Relaxed crystal structures

Tm(SeO3)Br (P21/m), relaxed in r2SCAN:
{"group": "P2_1/m", "cell": {"a": 5.605, "b": 6.864, "c": 6.447, "beta": 94.09}, "sites": [["Tm", "2e", 0.0275, 0.25, 0.1303], ["Se", "2e", 0.8404, 0.25, 0.6532], ["Br", "2e", 0.526, 0.25, 0.1541], ["O", "2e", 0.0374, 0.25, 0.4713], ["O", "4f", 0.0512, 0.5722, 0.1756]]}

TmOBr (P4/nmm), relaxed in r2SCAN:
{"group": "P4/nmm", "origin": 2, "cell": {"a": 3.765, "c": 8.635}, "sites": [["Tm", "2c", 0.25, 0.25, 0.1275], ["O", "2a", 0.75, 0.25, 0], ["Br", "2c", 0.25, 0.25, 0.6805]]}

Tm2O3 (C2/m), relaxed in PBEsol:
{"group": "C2/m", "cell": {"a": 13.626, "b": 3.394, "c": 8.394, "beta": 100.16}, "sites": [["Tm", "4i", 0.1352, 0.5, 0.4864], ["Tm", "4i", 0.1908, 0.5, 0.137], ["Tm", "4i", 0.4674, 0.5, 0.1865], ["O", "4i", 0.1278, 0, 0.2819], ["O", "4i", 0.3254, 0.5, 0.0308], ["O", "4i", 0.293, 0.5, 0.3769], ["O", "4i", 0.4708, 0, 0.3436], ["O", "2b", 0, 0.5, 0]]}

Tm2O3 (Pmn21), relaxed in r2SCAN:
{"group": "Pmn2_1", "cell": {"a": 3.451, "b": 6.145, "c": 6.297}, "sites": [["Tm", "2a", 0, 0.0709, 0], ["Tm", "2a", 0, 0.4662, 0.3343], ["O", "2a", 0, 0.8064, 0.761], ["O", "2a", 0, 0.8305, 0.2825], ["O", "2a", 0, 0.4389, 1.006]]}

TmOBr (P4/mmm), relaxed in r2SCAN:
{"group": "P4/mmm", "cell": {"a": 3.606, "c": 10.197}, "sites": [["Tm", "2g", 0, 0, 0.1316], ["O", "2f", 0, 0.5, 0], ["Br", "2h", 0.5, 0.5, 0.2922]]}
